Relaxed crystal structures

Ba2S3 (C2/c), relaxed in r2SCAN:
{"group": "C2/c", "cell": {"a": 9.101, "b": 8.839, "c": 8.864, "beta": 121.62}, "sites": [["Ba", "8f", 0.2066, 0.1466, 0.689], ["S", "4e", 0, 0.1208, 0.25], ["S", "8f", 0.1029, 0.6156, 0.3817]]}

Ba2S3 (P21/c), relaxed in r2SCAN:
{"group": "P2_1/c", "cell": {"a": 8.58, "b": 9.2, "c": 8.66, "beta": 115.78}, "sites": [["Ba", "4e", 0.0145, 0.1346, 0.2098], ["Ba", "4e", 0.4552, 0.0894, 0.7538], ["S", "4e", 0.1393, 0.5919, 0.0142], ["S", "4e", 0.2502, 0.1296, 0.0006], ["S", "4e", 0.3401, 0.6761, 0.9624]]}
